Relaxed structures from a DFT study of Fe on Se's site in free-standing monolayer 2H-MoSe2

They can include metastable forms and reference structures, such as a clean host or a free molecule. Learned potentials proposed many of the starting structures, and made any amorphous part.

A slab (FeMo36Se71, charge -1, net moment 5 μB), relaxed in HSE06:
108
Lattice="19.6876 0 0 -9.8438 17.05 0 0 0 19" pbc="T T F"
Se 0 1.894 7.797
Se 3.321 1.877 7.809
Se 16.369 1.877 7.812
Se -1.645 4.777 7.812
Se 1.645 4.78 7.81
Se -8.168 16.078 7.811
Se 8.168 16.077 7.81
Se 6.574 1.893 7.885
Se 9.844 1.894 7.902
Se 13.115 1.893 7.886
Se 4.924 4.737 7.884
Se 8.206 4.736 7.902
Se 11.484 4.736 7.903
Se 14.764 4.737 7.885
Se -3.285 7.587 7.886
Se 0 7.6 7.874
Se 3.286 7.589 7.885
Se 6.564 7.579 7.902
Se 9.845 7.578 7.909
Se 13.125 7.579 7.903
Se -4.921 10.419 7.903
Se -1.641 10.427 7.893
Se 1.642 10.428 7.893
Se 4.922 10.42 7.901
Se 8.203 10.418 7.902
Se 11.486 10.418 7.903
Se -6.555 13.252 7.886
Se -3.274 13.256 7.893
Se 0 13.261 7.898
Se 3.275 13.257 7.893
Se 6.556 13.252 7.885
Se 9.845 13.259 7.885
Se -4.903 16.092 7.875
Se -1.633 16.099 7.893
Se 1.634 16.099 7.893
Se 4.903 16.092 7.874
Mo 1.667 2.857 9.405
Mo 18.025 2.855 9.41
Mo 9.843 17.021 9.406
Mo 3.279 0.002 9.489
Mo 16.409 0.001 9.489
Mo 4.913 2.829 9.514
Mo 8.201 2.839 9.548
Mo 11.488 2.839 9.549
Mo 14.776 2.829 9.515
Mo -3.265 5.681 9.516
Mo 0 5.681 9.49
Mo 3.266 5.682 9.514
Mo 6.559 5.681 9.545
Mo 13.129 5.681 9.546
Mo -4.918 8.523 9.549
Mo -1.641 8.529 9.535
Mo 1.642 8.53 9.534
Mo 4.919 8.524 9.548
Mo -6.562 11.37 9.549
Mo -3.278 11.368 9.548
Mo 0 11.367 9.546
Mo 3.279 11.368 9.548
Mo 6.563 11.37 9.548
Mo 9.844 11.371 9.545
Mo -8.196 14.223 9.515
Mo -4.918 14.205 9.534
Mo -1.64 14.208 9.547
Mo 1.641 14.208 9.546
Mo 4.919 14.205 9.534
Mo 8.197 14.222 9.515
Mo -3.277 17.048 9.534
Mo 0 17.047 9.548
Mo 3.277 17.048 9.534
Mo 9.844 5.681 9.555
Mo 8.202 8.526 9.555
Mo 11.487 8.526 9.555
Se 3.212 1.89 11.138
Se 16.476 1.889 11.139
Se -1.601 4.678 11.139
Se 1.602 4.679 11.137
Se -8.234 16.166 11.138
Se 8.233 16.164 11.138
Fe 0.01 1.892 11.167
Se 6.54 1.892 11.184
Se 9.844 1.893 11.197
Se 13.148 1.892 11.184
Se 4.898 4.722 11.168
Se 8.195 4.732 11.199
Se 11.493 4.732 11.199
Se 14.791 4.722 11.17
Se -3.267 7.559 11.184
Se 0.001 7.557 11.164
Se 3.268 7.56 11.183
Se 6.556 7.573 11.199
Se 9.844 7.578 11.203
Se 13.133 7.573 11.2
Se -4.92 10.42 11.197
Se -1.638 10.414 11.195
Se 1.64 10.414 11.194
Se 4.921 10.42 11.197
Se 8.204 10.428 11.199
Se 11.484 10.428 11.199
Se -6.571 13.282 11.184
Se -3.285 13.265 11.195
Se 0.001 13.261 11.196
Se 3.286 13.265 11.194
Se 6.572 13.281 11.183
Se 9.844 13.289 11.168
Se -4.94 16.113 11.164
Se -1.646 16.104 11.194
Se 1.646 16.104 11.194
Se 4.94 16.113 11.164

A slab (FeMo36Se71, charge -1, net moment 3 μB), relaxed in HSE06:
108
Lattice="19.6876 0 0 -9.8438 17.05 0 0 0 19" pbc="T T F"
Se 0.004 1.911 7.785
Se 3.33 1.884 7.798
Se 16.347 1.874 7.786
Se -1.641 4.772 7.808
Se 1.654 4.77 7.815
Se -8.188 16.101 7.814
Se 8.185 16.096 7.813
Se 6.577 1.898 7.871
Se 9.843 1.898 7.884
Se 13.107 1.896 7.869
Se 4.932 4.745 7.871
Se 8.208 4.744 7.889
Se 11.483 4.744 7.889
Se 14.763 4.743 7.872
Se -3.285 7.585 7.88
Se 0.003 7.594 7.867
Se 3.29 7.59 7.879
Se 6.567 7.589 7.895
Se 9.846 7.589 7.901
Se 13.125 7.587 7.895
Se -4.924 10.425 7.897
Se -1.642 10.425 7.887
Se 1.643 10.426 7.887
Se 4.925 10.426 7.896
Se 8.206 10.43 7.899
Se 11.485 10.429 7.899
Se -6.564 13.265 7.883
Se -3.278 13.258 7.884
Se -0.001 13.259 7.886
Se 3.276 13.257 7.884
Se 6.561 13.262 7.881
Se 9.845 13.272 7.883
Se -4.904 16.096 7.86
Se -1.635 16.1 7.877
Se 1.631 16.099 7.877
Se 4.899 16.091 7.86
Mo -0.005 0.026 9.419
Mo 1.68 2.831 9.404
Mo 17.995 2.823 9.386
Mo 3.29 0.016 9.481
Mo 6.568 0.002 9.519
Mo 9.843 0 9.531
Mo 13.117 0 9.518
Mo 16.397 0.012 9.476
Mo 4.921 2.837 9.503
Mo 8.204 2.844 9.533
Mo 11.484 2.844 9.532
Mo 14.768 2.831 9.5
Mo -3.268 5.676 9.507
Mo 0.008 5.678 9.483
Mo 3.279 5.683 9.507
Mo 6.565 5.688 9.534
Mo 9.846 5.688 9.543
Mo 13.128 5.686 9.534
Mo -4.918 8.527 9.542
Mo -1.639 8.526 9.528
Mo 1.642 8.528 9.528
Mo 4.921 8.529 9.542
Mo 8.205 8.535 9.549
Mo 11.487 8.534 9.549
Mo -6.563 11.38 9.544
Mo -3.279 11.37 9.54
Mo 0 11.367 9.538
Mo 3.279 11.371 9.541
Mo 6.564 11.379 9.544
Mo 9.845 11.383 9.544
Mo -8.204 14.24 9.515
Mo -4.919 14.214 9.526
Mo -1.64 14.21 9.533
Mo 1.639 14.209 9.534
Mo 4.917 14.21 9.525
Mo 8.201 14.235 9.514
Se 3.227 1.891 11.138
Se 16.459 1.884 11.134
Se -1.597 4.654 11.117
Se 1.615 4.671 11.121
Se -8.235 16.197 11.129
Se 8.226 16.185 11.129
Se 6.547 1.896 11.169
Se 9.844 1.895 11.181
Se 13.141 1.894 11.168
Fe -0.038 2.009 11.215
Se 4.908 4.726 11.161
Se 8.2 4.736 11.186
Se 11.492 4.735 11.186
Se 14.786 4.721 11.159
Se -3.266 7.556 11.176
Se 0.002 7.552 11.158
Se 3.272 7.562 11.177
Se 6.559 7.578 11.191
Se 9.846 7.583 11.196
Se 13.133 7.576 11.191
Se -4.92 10.425 11.191
Se -1.639 10.414 11.186
Se 1.639 10.415 11.186
Se 4.922 10.426 11.191
Se 8.205 10.437 11.196
Se 11.485 10.436 11.195
Se -6.573 13.294 11.178
Se -3.284 13.27 11.184
Se -0.001 13.264 11.184
Se 3.283 13.269 11.185
Se 6.571 13.292 11.178
Se 9.844 13.303 11.171
Se -4.935 16.12 11.155
Se -1.645 16.108 11.179
Se 1.643 16.107 11.179
Se 4.933 16.118 11.152

A slab (FeMo36Se71, charge -1, net moment 3 μB), relaxed in HSE06:
108
Lattice="19.6876 0 0 -9.8438 17.05 0 0 0 19" pbc="T T F"
Se -0.001 1.898 7.786
Se 3.316 1.88 7.808
Se 16.353 1.87 7.791
Se -1.644 4.787 7.796
Se 1.649 4.754 7.821
Se -8.176 16.086 7.81
Se 8.191 16.09 7.82
Se 6.571 1.893 7.88
Se 9.842 1.893 7.892
Se 13.109 1.892 7.874
Se 4.925 4.735 7.879
Se 8.204 4.736 7.895
Se 11.48 4.737 7.892
Se 14.76 4.739 7.871
Se -3.287 7.589 7.876
Se 0.004 7.593 7.867
Se 3.287 7.58 7.882
Se 6.564 7.578 7.898
Se 9.843 7.579 7.901
Se 13.123 7.582 7.893
Se -4.922 10.421 7.893
Se -1.639 10.424 7.885
Se 1.645 10.423 7.887
Se 4.925 10.418 7.897
Se 8.204 10.42 7.898
Se 11.485 10.421 7.896
Se -6.558 13.257 7.881
Se -3.273 13.255 7.884
Se 0.003 13.258 7.889
Se 3.279 13.255 7.887
Se 6.563 13.257 7.882
Se 9.846 13.262 7.881
Se -4.899 16.089 7.861
Se -1.632 16.098 7.884
Se 1.635 16.097 7.884
Se 4.907 16.09 7.867
Mo 0.023 0.008 9.419
Mo 1.655 2.816 9.418
Mo 18.001 2.856 9.376
Mo 16.409 0.008 9.481
Mo 4.911 2.829 9.512
Mo 8.2 2.838 9.541
Mo 11.485 2.839 9.538
Mo 14.771 2.831 9.501
Mo -3.269 5.68 9.502
Mo -0.001 5.675 9.483
Mo 3.272 5.674 9.514
Mo 6.56 5.679 9.54
Mo 9.843 5.682 9.547
Mo 13.127 5.682 9.534
Mo -4.919 8.524 9.539
Mo -1.64 8.525 9.525
Mo 1.642 8.524 9.529
Mo 4.919 8.521 9.544
Mo 8.202 8.527 9.55
Mo 11.486 8.527 9.547
Mo -6.561 11.372 9.541
Mo -3.277 11.366 9.539
Mo 0.002 11.364 9.538
Mo 3.281 11.366 9.542
Mo 6.565 11.372 9.544
Mo 9.846 11.374 9.541
Mo -8.199 14.227 9.513
Mo -4.916 14.206 9.526
Mo -1.637 14.206 9.537
Mo 1.643 14.206 9.538
Mo 4.922 14.207 9.529
Mo 8.206 14.225 9.514
Mo -6.554 17.048 9.483
Mo -3.276 17.046 9.525
Mo 0.002 17.046 9.538
Mo 3.279 17.048 9.524
Se 3.213 1.876 11.14
Se 16.476 1.893 11.126
Se -1.604 4.667 11.122
Se 1.603 4.665 11.126
Se -8.223 16.177 11.138
Se 8.242 16.175 11.127
Se 6.542 1.889 11.176
Se 9.844 1.891 11.188
Se 13.146 1.892 11.173
Fe -0.082 1.962 11.214
Se 4.901 4.719 11.169
Se 8.197 4.731 11.192
Se 11.492 4.732 11.189
Se 14.787 4.722 11.157
Se -3.268 7.557 11.173
Se 0 7.551 11.157
Se 3.269 7.556 11.179
Se 6.557 7.572 11.194
Se 9.845 7.578 11.196
Se 13.132 7.573 11.19
Se -4.919 10.42 11.189
Se -1.638 10.411 11.185
Se 1.64 10.411 11.187
Se 4.922 10.42 11.192
Se 8.206 10.429 11.194
Se 11.486 10.429 11.193
Se -6.569 13.284 11.177
Se -3.282 13.263 11.185
Se 0.002 13.259 11.187
Se 3.287 13.265 11.187
Se 6.575 13.285 11.179
Se 9.847 13.291 11.17
Se -4.933 16.11 11.16
Se -1.643 16.102 11.184
Se 1.648 16.103 11.185
Se 4.943 16.115 11.156

A slab (FeMo36Se71, charge -2, net moment 4 μB), relaxed in r2SCAN+rVV10:
108
Lattice="19.822 0 0 -9.911 17.1663 0 0 0 19" pbc="T T F"
Se 0.002 1.919 7.782
Se 3.372 1.884 7.787
Se 16.471 1.876 7.795
Se -1.656 4.815 7.801
Se 1.659 4.805 7.808
Se -8.234 16.22 7.831
Se 4.915 16.186 7.849
Se 8.212 16.185 7.801
Se 6.63 1.903 7.88
Se 9.915 1.904 7.897
Se 13.204 1.901 7.879
Se 4.965 4.772 7.876
Se 8.266 4.769 7.901
Se 11.565 4.768 7.902
Se 14.867 4.769 7.879
Se -3.31 7.643 7.883
Se 3.309 7.64 7.88
Se 6.612 7.635 7.902
Se 9.914 7.634 7.911
Se 13.215 7.633 7.904
Se 0 7.651 7.867
Se -4.959 10.495 7.904
Se -1.654 10.495 7.891
Se 1.651 10.494 7.891
Se 4.956 10.489 7.899
Se 8.261 10.496 7.906
Se 11.564 10.496 7.908
Se -3.297 13.343 7.892
Se -0.002 13.345 7.892
Se 3.291 13.339 7.887
Se 6.598 13.342 7.883
Se -6.608 13.357 7.89
Se 9.912 13.36 7.886
Se -4.918 16.191 7.853
Se -1.641 16.203 7.886
Se 1.64 16.201 7.884
Mo 19.769 0.01 9.424
Mo 1.717 2.85 9.389
Mo 18.133 2.872 9.393
Mo 3.355 0.006 9.491
Mo 4.957 2.847 9.512
Mo 14.877 2.841 9.512
Mo -3.287 5.722 9.516
Mo -0.002 5.722 9.49
Mo 3.292 5.721 9.512
Mo 6.607 5.721 9.547
Mo 13.224 5.718 9.55
Mo -1.65 8.586 9.539
Mo 1.651 8.584 9.537
Mo -8.26 14.338 9.523
Mo -4.946 14.308 9.539
Mo -1.648 14.301 9.549
Mo 1.646 14.299 9.547
Mo 4.941 14.3 9.533
Mo 8.246 14.325 9.518
Mo 6.578 17.138 9.483
Mo -3.294 17.155 9.534
Mo 0.002 17.157 9.549
Mo 3.294 17.153 9.531
Mo 8.263 2.856 9.551
Mo 11.569 2.855 9.551
Mo 9.914 5.721 9.561
Mo -4.951 8.584 9.556
Mo 4.951 8.582 9.553
Mo 8.26 8.588 9.563
Mo 11.567 8.587 9.565
Mo -3.3 11.443 9.554
Mo -0.002 11.442 9.55
Mo 3.3 11.441 9.551
Mo 6.603 11.448 9.555
Mo -6.607 11.458 9.559
Mo 9.912 11.459 9.555
Se 3.246 1.897 11.148
Se 16.6 1.881 11.135
Fe 0.005 1.954 11.07
Se -1.607 4.69 11.139
Se 1.612 4.684 11.129
Se -8.3 16.329 11.13
Se 6.592 1.899 11.19
Se 9.915 1.9 11.206
Se 13.242 1.896 11.188
Se 14.899 4.745 11.176
Se 4.932 4.752 11.174
Se 8.253 4.763 11.209
Se 11.576 4.761 11.209
Se -3.287 7.61 11.196
Se 0 7.603 11.174
Se 3.288 7.607 11.194
Se 6.601 7.625 11.21
Se 9.913 7.63 11.218
Se 13.225 7.623 11.213
Se -4.955 10.495 11.212
Se -1.65 10.482 11.206
Se 1.649 10.48 11.204
Se 4.951 10.49 11.21
Se 8.259 10.506 11.213
Se 11.563 10.507 11.214
Se -0.001 13.347 11.207
Se -6.62 13.39 11.196
Se -3.305 13.354 11.205
Se 3.303 13.351 11.203
Se 6.609 13.376 11.193
Se 9.908 13.399 11.185
Se -4.956 16.218 11.185
Se -1.653 16.21 11.203
Se 1.656 16.208 11.202
Se 4.957 16.212 11.176
Se 8.269 16.292 11.151

A slab (FeMo36Se71, charge -2, net moment 4 μB), relaxed in r2SCAN+rVV10:
108
Lattice="19.822 0 0 -9.911 17.1663 0 0 0 19" pbc="T T F"
Se -0.009 1.924 7.786
Se 3.38 1.877 7.78
Se 16.462 1.886 7.791
Se -1.668 4.827 7.798
Se 1.645 4.791 7.823
Se -8.225 16.216 7.823
Se -4.908 16.187 7.847
Se 8.222 16.199 7.812
Se 6.632 1.903 7.879
Se 9.914 1.906 7.896
Se 13.197 1.904 7.878
Se 4.958 4.772 7.88
Se 8.26 4.771 7.903
Se 11.558 4.773 7.902
Se 14.858 4.777 7.877
Se 3.305 7.632 7.888
Se 6.607 7.636 7.908
Se 9.908 7.638 7.913
Se 13.21 7.64 7.904
Se -3.314 7.65 7.883
Se 0 7.654 7.867
Se -4.959 10.5 7.903
Se -1.651 10.497 7.893
Se 1.655 10.494 7.896
Se 4.956 10.49 7.906
Se 8.259 10.5 7.91
Se 11.561 10.502 7.909
Se -3.291 13.344 7.889
Se 0.004 13.346 7.894
Se 3.298 13.343 7.893
Se 6.602 13.348 7.889
Se -6.606 13.358 7.888
Se 9.911 13.366 7.889
Se -1.634 16.202 7.885
Se 1.646 16.203 7.887
Se 4.926 16.195 7.86
Mo 19.803 0.014 9.424
Mo 1.722 2.812 9.398
Mo 18.109 2.894 9.386
Mo 3.364 0.003 9.485
Mo 4.958 2.841 9.511
Mo 14.867 2.846 9.51
Mo -3.296 5.73 9.516
Mo -0.022 5.731 9.494
Mo 3.284 5.711 9.519
Mo 13.216 5.725 9.548
Mo -1.65 8.589 9.54
Mo 1.648 8.583 9.542
Mo -8.255 14.34 9.524
Mo -4.939 14.307 9.536
Mo -1.644 14.301 9.549
Mo 4.947 14.305 9.54
Mo 8.251 14.332 9.524
Mo -3.288 17.154 9.531
Mo 0.005 17.161 9.549
Mo 3.297 17.16 9.534
Mo 6.589 17.163 9.488
Mo 8.264 2.857 9.551
Mo 11.564 2.858 9.551
Mo 6.602 5.721 9.551
Mo 9.909 5.725 9.563
Mo -4.955 8.59 9.556
Mo 4.948 8.581 9.56
Mo 8.257 8.592 9.568
Mo 11.562 8.592 9.566
Mo -3.298 11.448 9.554
Mo 0 11.443 9.553
Mo 3.303 11.445 9.557
Mo -6.607 11.46 9.558
Mo 6.604 11.453 9.561
Mo 9.91 11.465 9.558
Mo 1.651 14.301 9.55
Se 16.587 1.902 11.139
Fe 0.002 1.994 11.068
Se -1.624 4.703 11.143
Se 1.593 4.662 11.124
Se -8.281 16.326 11.134
Se 8.287 16.307 11.149
Se 3.256 1.881 11.151
Se 6.594 1.897 11.189
Se 9.915 1.903 11.207
Se 13.236 1.902 11.191
Se 4.927 4.745 11.177
Se 8.25 4.763 11.21
Se 11.571 4.765 11.209
Se 14.888 4.752 11.173
Se -3.292 7.618 11.196
Se -0.003 7.607 11.181
Se 3.283 7.6 11.198
Se 6.598 7.624 11.215
Se 9.91 7.634 11.22
Se 13.221 7.628 11.212
Se -4.954 10.5 11.212
Se -1.65 10.484 11.208
Se 1.651 10.481 11.208
Se 4.952 10.491 11.216
Se 8.26 10.509 11.218
Se 11.562 10.512 11.216
Se 0.003 13.349 11.209
Se -6.615 13.392 11.195
Se -3.301 13.356 11.205
Se 3.306 13.355 11.208
Se 6.614 13.383 11.199
Se 9.912 13.405 11.188
Se -4.948 16.216 11.181
Se -1.649 16.211 11.202
Se 1.659 16.212 11.204
Se 4.966 16.223 11.177

A slab (FeMo36Se71, charge -2, net moment 2 μB), relaxed in r2SCAN+rVV10:
108
Lattice="19.822 0 0 -9.911 17.1663 0 0 0 19" pbc="T T F"
Se 3.45 1.847 7.745
Se 16.373 1.848 7.745
Se 6.668 1.886 7.872
Se 9.911 1.892 7.893
Se 13.155 1.886 7.872
Se 0 1.98 7.858
Se -1.67 4.798 7.852
Se 1.669 4.797 7.853
Se 4.969 4.781 7.896
Se 8.269 4.78 7.906
Se 11.553 4.78 7.906
Se 14.853 4.782 7.895
Se -3.314 7.64 7.921
Se 0 7.62 7.93
Se 3.314 7.639 7.922
Se 6.615 7.652 7.931
Se 9.911 7.657 7.934
Se 13.207 7.653 7.931
Se -4.965 10.5 7.946
Se -1.653 10.475 7.938
Se 1.653 10.474 7.938
Se 4.966 10.5 7.946
Se 8.266 10.522 7.949
Se 11.556 10.522 7.949
Se -3.296 13.327 7.924
Se 0.001 13.322 7.924
Se 3.297 13.327 7.924
Se -6.621 13.373 7.934
Se 6.622 13.373 7.935
Se 9.911 13.398 7.948
Se -4.916 16.176 7.885
Se -1.634 16.179 7.896
Se 1.635 16.179 7.896
Se 4.917 16.177 7.885
Se -8.269 16.259 7.899
Se 8.27 16.26 7.9
Mo 1.868 2.811 9.399
Mo 17.955 2.813 9.399
Mo 3.361 0.025 9.511
Mo 16.462 0.026 9.511
Mo 0.001 0.135 9.534
Mo 5.006 2.823 9.506
Mo 14.818 2.823 9.506
Mo 8.277 2.855 9.55
Mo 11.546 2.855 9.55
Mo -3.299 5.721 9.546
Mo -0.001 5.688 9.548
Mo 3.298 5.72 9.546
Mo -3.272 17.15 9.541
Mo 3.273 17.15 9.542
Mo 6.618 5.725 9.56
Mo 9.911 5.732 9.57
Mo 13.204 5.725 9.56
Mo -4.957 8.584 9.592
Mo -1.655 8.566 9.587
Mo 1.656 8.566 9.587
Mo 4.957 8.583 9.592
Mo 8.262 8.602 9.594
Mo 11.56 8.603 9.594
Mo -3.298 11.437 9.594
Mo 0 11.428 9.591
Mo 3.299 11.437 9.594
Mo -6.613 11.47 9.601
Mo 6.613 11.47 9.601
Mo 9.911 11.485 9.605
Mo -4.94 14.3 9.572
Mo -1.645 14.289 9.574
Mo 1.646 14.289 9.574
Mo 4.942 14.3 9.572
Mo -8.257 14.368 9.583
Mo 8.258 14.368 9.583
Mo 0.001 17.149 9.555
Fe 0.002 2.501 10.903
Se 3.353 1.884 11.177
Se 6.627 1.894 11.194
Se 9.912 1.896 11.21
Se 13.196 1.894 11.194
Se 16.471 1.886 11.177
Se -1.637 4.636 11.178
Se 1.635 4.634 11.178
Se 4.957 4.735 11.178
Se 14.865 4.736 11.177
Se 8.26 4.76 11.215
Se 11.562 4.761 11.215
Se -3.301 7.597 11.237
Se 0 7.58 11.221
Se 3.301 7.596 11.237
Se 6.61 7.62 11.236
Se 9.911 7.633 11.241
Se 13.212 7.62 11.236
Se -4.958 10.495 11.248
Se -1.651 10.469 11.248
Se 1.651 10.469 11.248
Se 4.959 10.495 11.249
Se 0.001 13.341 11.237
Se -6.612 13.4 11.241
Se -3.298 13.35 11.238
Se 3.299 13.35 11.239
Se 6.613 13.4 11.241
Se 9.911 13.427 11.244
Se -4.939 16.223 11.195
Se -1.645 16.204 11.217
Se 1.646 16.204 11.217
Se 4.94 16.224 11.195
Se -8.267 16.359 11.194
Se 8.269 16.359 11.194
Se 8.262 10.516 11.255
Se 11.56 10.516 11.255

A slab (FeMo36Se71, charge -2, net moment 6 μB), relaxed in r2SCAN+rVV10:
108
Lattice="19.822 0 0 -9.911 17.1663 0 0 0 19" pbc="T T F"
Se 0 1.908 7.78
Se 3.343 1.887 7.806
Se 16.479 1.888 7.804
Se -1.655 4.811 7.806
Se 1.655 4.809 7.808
Se -8.225 16.191 7.812
Se 8.226 16.191 7.812
Se 6.617 1.906 7.89
Se 9.911 1.908 7.908
Se 13.205 1.906 7.889
Se 4.957 4.769 7.886
Se 8.261 4.768 7.908
Se 11.561 4.768 7.908
Se 14.866 4.769 7.886
Se -3.309 7.639 7.887
Se 3.31 7.638 7.888
Se 6.608 7.63 7.91
Se 9.911 7.628 7.916
Se 13.214 7.63 7.909
Se 0.001 7.652 7.876
Se -4.956 10.489 7.908
Se -1.652 10.498 7.899
Se 1.653 10.497 7.899
Se 4.957 10.488 7.908
Se 8.259 10.49 7.91
Se 11.564 10.49 7.91
Se -6.603 13.344 7.89
Se -3.298 13.346 7.899
Se 3.299 13.346 7.9
Se 6.603 13.343 7.89
Se 9.911 13.349 7.886
Se 0.001 13.35 7.904
Se -4.934 16.198 7.874
Se -1.643 16.21 7.898
Se 1.644 16.21 7.898
Se 4.935 16.198 7.874
Mo 1.673 2.867 9.405
Mo 18.148 2.87 9.404
Mo 9.912 17.153 9.409
Mo 3.304 0.003 9.492
Mo 16.52 0.004 9.492
Mo 4.938 2.847 9.521
Mo 14.884 2.846 9.52
Mo -3.283 5.718 9.52
Mo -0.001 5.715 9.492
Mo 3.284 5.717 9.52
Mo -1.655 8.583 9.543
Mo 1.656 8.583 9.543
Mo -8.258 14.324 9.523
Mo -4.954 14.304 9.543
Mo 4.956 14.303 9.543
Mo 8.258 14.323 9.523
Mo -3.303 17.163 9.543
Mo 3.303 17.163 9.542
Mo 8.253 2.859 9.559
Mo 11.57 2.859 9.559
Mo 6.602 5.716 9.555
Mo 9.911 5.719 9.567
Mo 13.221 5.717 9.555
Mo -4.949 8.579 9.559
Mo 4.95 8.579 9.559
Mo 8.258 8.584 9.567
Mo 11.565 8.584 9.567
Mo -3.302 11.444 9.558
Mo 0 11.443 9.557
Mo 3.303 11.444 9.559
Mo -6.606 11.45 9.56
Mo 6.607 11.45 9.56
Mo 9.912 11.453 9.556
Mo -1.651 14.306 9.557
Mo 1.652 14.306 9.557
Mo 0.001 17.165 9.558
Fe -0.003 1.917 11.107
Se 3.225 1.9 11.149
Se 16.598 1.9 11.148
Se -1.605 4.699 11.147
Se 1.605 4.698 11.146
Se -8.293 16.287 11.146
Se 8.294 16.288 11.146
Se 6.579 1.904 11.196
Se 9.912 1.906 11.212
Se 13.244 1.905 11.196
Se 4.926 4.751 11.182
Se 8.251 4.764 11.215
Se 11.572 4.764 11.215
Se 14.897 4.751 11.18
Se -3.289 7.606 11.198
Se 0 7.603 11.174
Se 3.289 7.606 11.199
Se 6.598 7.622 11.214
Se 9.912 7.628 11.22
Se 13.224 7.623 11.214
Se -4.954 10.489 11.213
Se -1.65 10.483 11.209
Se 1.65 10.482 11.209
Se 4.955 10.489 11.213
Se 8.261 10.501 11.215
Se 11.562 10.501 11.215
Se -6.619 13.377 11.198
Se -3.309 13.356 11.208
Se 0.001 13.35 11.211
Se 3.31 13.356 11.208
Se 6.62 13.376 11.198
Se 9.911 13.384 11.185
Se -4.976 16.223 11.178
Se -1.657 16.216 11.208
Se 1.658 16.215 11.209
Se 4.977 16.224 11.177

A slab (FeMo36Se71, charge -2, net moment 4 μB), relaxed in HSE06:
108
Lattice="19.6876 0 0 -9.8438 17.05 0 0 0 19" pbc="T T F"
Se -0.006 1.899 7.805
Se 3.341 1.862 7.799
Se 16.352 1.879 7.804
Se -1.656 4.793 7.804
Se 1.63 4.766 7.822
Se -8.15 16.077 7.804
Se 8.168 16.093 7.817
Se 6.58 1.887 7.88
Se 9.843 1.892 7.897
Se 13.106 1.892 7.878
Se 4.918 4.733 7.884
Se 8.199 4.735 7.901
Se 11.476 4.738 7.898
Se 14.754 4.743 7.875
Se -3.289 7.596 7.879
Se -0.001 7.6 7.868
Se 3.281 7.58 7.887
Se 6.559 7.578 7.905
Se 9.839 7.581 7.908
Se 13.119 7.585 7.898
Se -4.921 10.423 7.897
Se -1.637 10.426 7.889
Se 1.645 10.424 7.892
Se 4.922 10.418 7.903
Se 8.201 10.423 7.904
Se 11.483 10.425 7.901
Se -6.55 13.254 7.881
Se -3.264 13.251 7.885
Se 0.008 13.256 7.892
Se 3.278 13.254 7.892
Se 6.559 13.258 7.886
Se 9.845 13.268 7.884
Se -4.876 16.077 7.851
Se -1.622 16.092 7.885
Se 1.636 16.095 7.888
Se 4.901 16.091 7.867
Mo 1.692 2.815 9.404
Mo 17.988 2.878 9.387
Mo -9.815 17.023 9.406
Mo 16.389 0.008 9.487
Mo 4.922 2.819 9.51
Mo 8.203 2.835 9.545
Mo 11.483 2.839 9.543
Mo 14.76 2.832 9.505
Mo -3.277 5.693 9.506
Mo -0.02 5.694 9.489
Mo 3.261 5.675 9.515
Mo 6.554 5.678 9.544
Mo 13.121 5.686 9.538
Mo -4.921 8.529 9.543
Mo -1.64 8.532 9.53
Mo 1.638 8.528 9.533
Mo 4.914 8.522 9.549
Mo -6.559 11.373 9.545
Mo -3.274 11.366 9.543
Mo 0.003 11.366 9.543
Mo 3.28 11.367 9.547
Mo 6.561 11.374 9.549
Mo 9.844 11.378 9.544
Mo -8.186 14.224 9.51
Mo -4.903 14.201 9.525
Mo -1.63 14.202 9.54
Mo 1.643 14.205 9.543
Mo 4.916 14.208 9.533
Mo 8.198 14.23 9.514
Mo -6.519 17.031 9.478
Mo -3.264 17.037 9.525
Mo 0.005 17.043 9.542
Mo 3.275 17.046 9.529
Mo 9.839 5.682 9.552
Mo 8.198 8.529 9.555
Mo 11.483 8.531 9.552
Fe 0.002 1.898 11.138
Se 3.22 1.861 11.137
Se 16.466 1.9 11.13
Se -1.619 4.682 11.132
Se 1.588 4.653 11.122
Se -8.21 16.181 11.131
Se 8.242 16.186 11.127
Se 6.545 1.882 11.178
Se 9.845 1.889 11.193
Se 13.142 1.891 11.178
Se 4.891 4.711 11.165
Se 8.192 4.729 11.195
Se 11.489 4.733 11.193
Se 14.783 4.725 11.158
Se -3.271 7.566 11.179
Se -0.004 7.559 11.165
Se 3.262 7.553 11.183
Se 6.551 7.57 11.198
Se 9.841 7.58 11.201
Se 13.13 7.576 11.193
Se -4.918 10.423 11.193
Se -1.637 10.413 11.19
Se 1.64 10.412 11.192
Se 4.92 10.42 11.197
Se 8.204 10.434 11.198
Se 11.484 10.435 11.195
Se -6.562 13.286 11.177
Se -3.276 13.261 11.188
Se 0.005 13.258 11.193
Se 3.287 13.264 11.192
Se 6.573 13.289 11.182
Se 9.849 13.303 11.165
Se -4.916 16.1 11.162
Se -1.637 16.098 11.188
Se 1.648 16.102 11.19
Se 4.936 16.114 11.163
